Relaxed structures from a DFT study of CH2OH adsorbed on Mo(111)

They can include metastable forms and reference structures, such as a clean host or a free molecule. Learned potentials proposed many of the starting structures, and made any amorphous part.

A slab (CH3Mo84O), relaxed in rev-vdW-DF2 with the first 42 atoms held:
89
Lattice="11.7814 0 0 -5.8907 10.203 0 0 0 25" pbc="T T F"
Mo 9.257 0.486 6
Mo 1.683 1.943 6
Mo 5.891 3.401 6
Mo -1.683 4.859 6
Mo 2.525 6.316 6
Mo 6.732 7.774 6
Mo -0.841 9.231 6
Mo 6.732 0.972 6.909
Mo -0.841 2.429 6.909
Mo 3.366 3.887 6.909
Mo 7.574 5.344 6.909
Mo 0 6.802 6.909
Mo 4.208 8.26 6.909
Mo -3.366 9.717 6.909
Mo 0 0 7.818
Mo 4.208 1.458 7.818
Mo 8.415 2.915 7.818
Mo 0.842 4.373 7.818
Mo 5.049 5.83 7.818
Mo -2.525 7.288 7.818
Mo 1.683 8.745 7.818
Mo 9.257 0.486 8.727
Mo 1.683 1.943 8.727
Mo 5.891 3.401 8.727
Mo -1.683 4.859 8.727
Mo 2.525 6.316 8.727
Mo 6.732 7.774 8.727
Mo -0.841 9.231 8.727
Mo 6.732 0.972 9.636
Mo -0.841 2.429 9.636
Mo 3.366 3.887 9.636
Mo 7.574 5.344 9.636
Mo 0 6.802 9.636
Mo 4.208 8.26 9.636
Mo -3.366 9.717 9.636
Mo 0 0 10.545
Mo 4.208 1.458 10.545
Mo 8.415 2.915 10.545
Mo 0.842 4.373 10.545
Mo 5.049 5.83 10.545
Mo -2.525 7.288 10.545
Mo 1.683 8.745 10.545
Mo 9.256 0.489 11.466
Mo 1.682 1.942 11.466
Mo 5.89 3.402 11.467
Mo -1.684 4.858 11.461
Mo 2.526 6.318 11.464
Mo 6.731 7.774 11.467
Mo -0.841 9.231 11.468
Mo 7.563 5.347 12.343
Mo 6.736 0.973 12.404
Mo -0.848 2.423 12.396
Mo 3.365 3.882 12.397
Mo -0.006 6.802 12.392
Mo 4.209 8.255 12.399
Mo -3.367 9.707 12.405
Mo -0.002 0.005 13.295
Mo 4.202 1.45 13.293
Mo 8.402 2.932 13.302
Mo 0.839 4.371 13.288
Mo 5.058 5.83 13.297
Mo -2.546 7.274 13.286
Mo 1.678 8.745 13.289
Mo -1.701 4.865 14.233
Mo 9.247 0.489 14.29
Mo 1.669 1.946 14.291
Mo 5.885 3.404 14.284
Mo 2.534 6.317 14.287
Mo 6.751 7.764 14.292
Mo -0.869 9.216 14.285
Mo 6.737 0.975 15.028
Mo -0.862 2.442 15.032
Mo 3.367 3.874 15.02
Mo -0.018 6.793 15.013
Mo 4.213 8.263 15.021
Mo -3.366 9.7 15.036
Mo 7.562 5.313 15.073
Mo 11.763 0.004 15.743
Mo 4.199 1.449 15.741
Mo 0.847 4.378 15.734
Mo 1.674 8.739 15.736
Mo 8.43 2.902 15.793
Mo 4.971 5.843 15.753
Mo -2.498 7.282 15.815
C 8.101 4.96 17.233
H -1.721 5.37 17.266
O -2.539 5.85 17.571
H 8.343 3.956 17.705
H 7.28 5.32 17.874

A slab (CH3Mo84O), relaxed in rev-vdW-DF2 with the first 42 atoms held:
89
Lattice="11.7814 0 0 -5.8907 10.203 0 0 0 25" pbc="T T F"
Mo 9.257 0.486 6
Mo 1.683 1.943 6
Mo 5.891 3.401 6
Mo -1.683 4.859 6
Mo 2.525 6.316 6
Mo 6.732 7.774 6
Mo -0.841 9.231 6
Mo 6.732 0.972 6.909
Mo -0.841 2.429 6.909
Mo 3.366 3.887 6.909
Mo 7.574 5.344 6.909
Mo 0 6.802 6.909
Mo 4.208 8.26 6.909
Mo -3.366 9.717 6.909
Mo 0 0 7.818
Mo 4.208 1.458 7.818
Mo 8.415 2.915 7.818
Mo 0.842 4.373 7.818
Mo 5.049 5.83 7.818
Mo -2.525 7.288 7.818
Mo 1.683 8.745 7.818
Mo 9.257 0.486 8.727
Mo 1.683 1.943 8.727
Mo 5.891 3.401 8.727
Mo -1.683 4.859 8.727
Mo 2.525 6.316 8.727
Mo 6.732 7.774 8.727
Mo -0.841 9.231 8.727
Mo 6.732 0.972 9.636
Mo -0.841 2.429 9.636
Mo 3.366 3.887 9.636
Mo 7.574 5.344 9.636
Mo 0 6.802 9.636
Mo 4.208 8.26 9.636
Mo -3.366 9.717 9.636
Mo 0 0 10.545
Mo 4.208 1.458 10.545
Mo 8.415 2.915 10.545
Mo 0.842 4.373 10.545
Mo 5.049 5.83 10.545
Mo -2.525 7.288 10.545
Mo 1.683 8.745 10.545
Mo 9.257 0.485 11.461
Mo 1.681 1.946 11.464
Mo 5.893 3.403 11.466
Mo -1.681 4.86 11.466
Mo 2.526 6.316 11.467
Mo 6.73 7.776 11.467
Mo -0.844 9.233 11.466
Mo -0.842 2.436 12.344
Mo 6.731 0.971 12.392
Mo 3.364 3.884 12.397
Mo 7.574 5.334 12.404
Mo -0.005 6.795 12.398
Mo 4.212 8.256 12.396
Mo -3.376 9.714 12.403
Mo -0.01 0.018 13.302
Mo 4.205 1.453 13.291
Mo 8.433 2.915 13.286
Mo 0.828 4.365 13.296
Mo 5.048 5.832 13.291
Mo -2.539 7.287 13.295
Mo 1.675 8.742 13.289
Mo 9.25 0.497 14.236
Mo 1.671 1.943 14.279
Mo 5.911 3.402 14.286
Mo -1.707 4.833 14.289
Mo 2.514 6.312 14.29
Mo 6.722 7.782 14.291
Mo -0.858 9.229 14.285
Mo 6.74 0.969 15.018
Mo 3.366 3.875 15.014
Mo 7.567 5.325 15.036
Mo -0.023 6.791 15.017
Mo 4.202 8.275 15.03
Mo -3.392 9.719 15.035
Mo -0.826 2.41 15.072
Mo 4.204 1.458 15.737
Mo 5.041 5.832 15.74
Mo -2.539 7.292 15.742
Mo 1.662 8.728 15.733
Mo 8.382 2.883 15.816
Mo 0.881 4.426 15.752
Mo 5.865 10.182 15.793
C -1.037 1.798 17.233
H 8.957 0.896 17.271
O 9.296 1.782 17.572
H 11.181 0.863 17.706
H -0.62 2.592 17.872

A slab (CH3Mo84O), relaxed in rev-vdW-DF2 with the first 42 atoms held:
89
Lattice="11.7814 0 0 -5.8907 10.203 0 0 0 25" pbc="T T F"
Mo 9.257 0.486 6
Mo 1.683 1.943 6
Mo 5.891 3.401 6
Mo -1.683 4.859 6
Mo 2.525 6.316 6
Mo 6.732 7.774 6
Mo -0.841 9.231 6
Mo 6.732 0.972 6.909
Mo -0.841 2.429 6.909
Mo 3.366 3.887 6.909
Mo 7.574 5.344 6.909
Mo 0 6.802 6.909
Mo 4.208 8.26 6.909
Mo -3.366 9.717 6.909
Mo 0 0 7.818
Mo 4.208 1.458 7.818
Mo 8.415 2.915 7.818
Mo 0.842 4.373 7.818
Mo 5.049 5.83 7.818
Mo -2.525 7.288 7.818
Mo 1.683 8.745 7.818
Mo 9.257 0.486 8.727
Mo 1.683 1.943 8.727
Mo 5.891 3.401 8.727
Mo -1.683 4.859 8.727
Mo 2.525 6.316 8.727
Mo 6.732 7.774 8.727
Mo -0.841 9.231 8.727
Mo 6.732 0.972 9.636
Mo -0.841 2.429 9.636
Mo 3.366 3.887 9.636
Mo 7.574 5.344 9.636
Mo 0 6.802 9.636
Mo 4.208 8.26 9.636
Mo -3.366 9.717 9.636
Mo 0 0 10.545
Mo 4.208 1.458 10.545
Mo 8.415 2.915 10.545
Mo 0.842 4.373 10.545
Mo 5.049 5.83 10.545
Mo -2.525 7.288 10.545
Mo 1.683 8.745 10.545
Mo 9.258 0.487 11.465
Mo 1.685 1.946 11.466
Mo 5.892 3.401 11.468
Mo -1.684 4.86 11.468
Mo 2.522 6.317 11.467
Mo 6.733 7.772 11.463
Mo -0.843 9.233 11.464
Mo -3.368 9.72 12.329
Mo 6.728 0.97 12.396
Mo -0.842 2.418 12.402
Mo 3.362 3.881 12.4
Mo 7.576 5.342 12.398
Mo -0.009 6.798 12.404
Mo 4.207 8.26 12.396
Mo 4.193 1.45 13.297
Mo 8.415 2.916 13.292
Mo 0.828 4.371 13.298
Mo 5.041 5.829 13.292
Mo -2.536 7.302 13.302
Mo 1.678 8.74 13.292
Mo -5.875 10.2 13.286
Mo 6.727 7.788 14.247
Mo 9.27 0.483 14.284
Mo 1.665 1.918 14.283
Mo 5.876 3.395 14.293
Mo -1.694 4.869 14.297
Mo 2.51 6.314 14.288
Mo -0.856 9.23 14.269
Mo 6.726 0.962 15.017
Mo -0.844 2.4 15.037
Mo 3.349 3.877 15.024
Mo 7.568 5.358 15.026
Mo -0.026 6.807 15.038
Mo 4.216 8.267 15.02
Mo -3.356 9.699 15.05
Mo 8.41 2.914 15.738
Mo 0.828 4.373 15.741
Mo 5.038 5.818 15.737
Mo 1.675 8.745 15.737
Mo 4.235 1.498 15.756
Mo -2.556 7.275 15.791
Mo 5.839 10.182 15.824
C -3.373 9.326 17.257
O -4.792 9.544 17.627
H -3.075 8.337 17.721
H -2.76 10.063 17.813
H -4.888 9.886 18.537

A slab (CH3Mo84O), relaxed in rev-vdW-DF2 with the first 42 atoms held:
89
Lattice="11.7814 0 0 -5.8907 10.203 0 0 0 25" pbc="T T F"
Mo 9.257 0.486 6
Mo 1.683 1.943 6
Mo 5.891 3.401 6
Mo -1.683 4.859 6
Mo 2.525 6.316 6
Mo 6.732 7.774 6
Mo -0.841 9.231 6
Mo 6.732 0.972 6.909
Mo -0.841 2.429 6.909
Mo 3.366 3.887 6.909
Mo 7.574 5.344 6.909
Mo 0 6.802 6.909
Mo 4.208 8.26 6.909
Mo -3.366 9.717 6.909
Mo 0 0 7.818
Mo 4.208 1.458 7.818
Mo 8.415 2.915 7.818
Mo 0.842 4.373 7.818
Mo 5.049 5.83 7.818
Mo -2.525 7.288 7.818
Mo 1.683 8.745 7.818
Mo 9.257 0.486 8.727
Mo 1.683 1.943 8.727
Mo 5.891 3.401 8.727
Mo -1.683 4.859 8.727
Mo 2.525 6.316 8.727
Mo 6.732 7.774 8.727
Mo -0.841 9.231 8.727
Mo 6.732 0.972 9.636
Mo -0.841 2.429 9.636
Mo 3.366 3.887 9.636
Mo 7.574 5.344 9.636
Mo 0 6.802 9.636
Mo 4.208 8.26 9.636
Mo -3.366 9.717 9.636
Mo 0 0 10.545
Mo 4.208 1.458 10.545
Mo 8.415 2.915 10.545
Mo 0.842 4.373 10.545
Mo 5.049 5.83 10.545
Mo -2.525 7.288 10.545
Mo 1.683 8.745 10.545
Mo 9.254 0.485 11.463
Mo 1.686 1.946 11.464
Mo 5.891 3.401 11.463
Mo -1.68 4.861 11.463
Mo 2.528 6.319 11.467
Mo 6.734 7.774 11.467
Mo -0.843 9.233 11.464
Mo 6.728 0.964 12.392
Mo -0.84 2.422 12.396
Mo 3.366 3.884 12.396
Mo 7.574 5.341 12.396
Mo 0.003 6.803 12.402
Mo 4.214 8.252 12.386
Mo -3.376 9.714 12.402
Mo 4.202 1.454 13.289
Mo 8.413 2.919 13.29
Mo 0.832 4.375 13.293
Mo 5.046 5.837 13.298
Mo -2.523 7.293 13.295
Mo 1.691 8.743 13.299
Mo 5.88 10.198 13.277
Mo 9.254 0.484 14.238
Mo 1.671 1.937 14.279
Mo 5.884 3.398 14.284
Mo -1.686 4.862 14.284
Mo 2.526 6.322 14.28
Mo 6.712 7.789 14.281
Mo -0.847 9.231 14.284
Mo 6.735 0.96 15.018
Mo -0.847 2.406 15.019
Mo 3.354 3.886 15.019
Mo 7.578 5.353 15.017
Mo 0.013 6.816 15.034
Mo -3.393 9.723 15.028
Mo 4.209 8.247 15.072
Mo 4.198 1.448 15.738
Mo 8.4 2.918 15.734
Mo 0.835 4.362 15.738
Mo 5.082 5.738 15.746
Mo -2.52 7.283 15.74
Mo 1.641 8.777 15.776
Mo 5.82 10.189 15.824
O 3.433 8.507 17.246
C 4.64 9.419 17.539
H 3.442 7.708 17.812
H 10.095 0.08 18.068
H 5.272 8.842 18.234

A slab (CH3Mo84O), relaxed in rev-vdW-DF2 with the first 42 atoms held:
89
Lattice="11.7814 0 0 -5.8907 10.203 0 0 0 25" pbc="T T F"
Mo 9.257 0.486 6
Mo 1.683 1.943 6
Mo 5.891 3.401 6
Mo -1.683 4.859 6
Mo 2.525 6.316 6
Mo 6.732 7.774 6
Mo -0.841 9.231 6
Mo 6.732 0.972 6.909
Mo -0.841 2.429 6.909
Mo 3.366 3.887 6.909
Mo 7.574 5.344 6.909
Mo 0 6.802 6.909
Mo 4.208 8.26 6.909
Mo -3.366 9.717 6.909
Mo 0 0 7.818
Mo 4.208 1.458 7.818
Mo 8.415 2.915 7.818
Mo 0.842 4.373 7.818
Mo 5.049 5.83 7.818
Mo -2.525 7.288 7.818
Mo 1.683 8.745 7.818
Mo 9.257 0.486 8.727
Mo 1.683 1.943 8.727
Mo 5.891 3.401 8.727
Mo -1.683 4.859 8.727
Mo 2.525 6.316 8.727
Mo 6.732 7.774 8.727
Mo -0.841 9.231 8.727
Mo 6.732 0.972 9.636
Mo -0.841 2.429 9.636
Mo 3.366 3.887 9.636
Mo 7.574 5.344 9.636
Mo 0 6.802 9.636
Mo 4.208 8.26 9.636
Mo -3.366 9.717 9.636
Mo 0 0 10.545
Mo 4.208 1.458 10.545
Mo 8.415 2.915 10.545
Mo 0.842 4.373 10.545
Mo 5.049 5.83 10.545
Mo -2.525 7.288 10.545
Mo 1.683 8.745 10.545
Mo 9.256 0.486 11.465
Mo 1.683 1.944 11.463
Mo 5.889 3.399 11.467
Mo -1.685 4.859 11.467
Mo 2.527 6.317 11.467
Mo 6.733 7.772 11.466
Mo -0.843 9.231 11.464
Mo -3.371 9.705 12.331
Mo 6.723 0.97 12.401
Mo -0.845 2.418 12.395
Mo 3.367 3.878 12.397
Mo 7.571 5.342 12.4
Mo -0.002 6.797 12.398
Mo 4.21 8.26 12.404
Mo 4.191 1.443 13.302
Mo 8.41 2.913 13.29
Mo 0.835 4.373 13.292
Mo 5.039 5.832 13.295
Mo -2.536 7.298 13.296
Mo 1.682 8.746 13.295
Mo -5.878 10.195 13.287
Mo 1.671 1.923 14.242
Mo 9.266 0.476 14.285
Mo 5.875 3.393 14.293
Mo -1.698 4.868 14.293
Mo 2.516 6.312 14.29
Mo 6.725 7.796 14.287
Mo -0.854 9.231 14.27
Mo 6.708 0.973 15.029
Mo -0.841 2.41 15.016
Mo 3.355 3.867 15.026
Mo 7.559 5.349 15.023
Mo -0.004 6.807 15.025
Mo 4.216 8.277 15.039
Mo -3.351 9.72 15.055
Mo 8.405 2.909 15.736
Mo 0.826 4.37 15.735
Mo 5.041 5.817 15.741
Mo 1.678 8.746 15.741
Mo 11.737 0.026 15.824
Mo 4.183 1.476 15.791
Mo -2.515 7.231 15.755
C -3.234 10.103 17.259
O 1.257 0.218 17.626
H 3.296 0.714 17.72
H -2.936 9.194 17.819
H -4.847 10.154 18.541
